Relaxed structures from a DFT study of a free-standing 0.24 nm thick (111) film of Ag (Fm-3m); 1 atomic layer

They can include metastable forms, forms that only their symmetry keeps from distorting, and reference structures, such as a clean host or a free molecule. Many lattices were held, and may come from another functional.

A film (1 Ag atom), relaxed in PBEsol:
1
Lattice="2.9027 0 0 1.4514 2.5138 0 0 0 15" pbc="T T F"
Ag 0 0 7.5

A film (1 Ag atom), relaxed in r2SCAN:
1
Lattice="2.9027 0 0 1.4514 2.5138 0 0 0 15" pbc="T T F"
Ag 0 0 7.5
